Relaxed surfaces of Ba3TaAs3O (Pnma)

Miller indices refer to the conventional cell with roughly a = 6.8 Å, b = 11.2 Å, c = 13.6 Å. A slab's termination, or an adsorbate's site, needn't be the most stable one. Unless it was free, the lattice is the bulk crystal's, which may come from another functional.

A (001) slab (12 As, 12 Ba, 4 O and 4 Ta atoms), relaxed in r2SCAN+rVV10:
32
Lattice="6.7465 0 0 0 11.1095 0 0 0 26.1745" pbc="T T F"
As 1.788 8.332 7.855
Ba 5.14 8.332 7.873
Ba 1.721 0.456 8.072
Ba 1.721 5.099 8.072
As 5.149 0.602 8.168
As 5.149 4.953 8.168
O 2.592 2.777 8.988
Ta 4.463 2.777 9.106
Ta 2.303 8.332 10.263
O 4.173 8.332 10.301
As 1.637 6.185 11.291
As 1.637 10.479 11.291
Ba 1.51 2.777 11.456
As 4.886 2.777 11.533
Ba 5.051 6.073 11.459
Ba 5.051 10.591 11.459
As 1.513 2.777 14.642
Ba 4.884 2.777 14.719
Ba 1.677 6.073 14.716
Ba 1.677 10.591 14.716
As 5.011 6.185 14.884
As 5.011 10.479 14.884
O 0.8 8.332 15.873
Ta 5.677 8.332 15.911
Ta 1.09 2.777 17.069
O 5.965 2.777 17.187
As 1.776 0.602 18.007
As 1.776 4.953 18.007
Ba 5.094 0.456 18.103
Ba 5.094 5.099 18.103
Ba 1.766 8.332 18.302
As 5.161 8.332 18.32
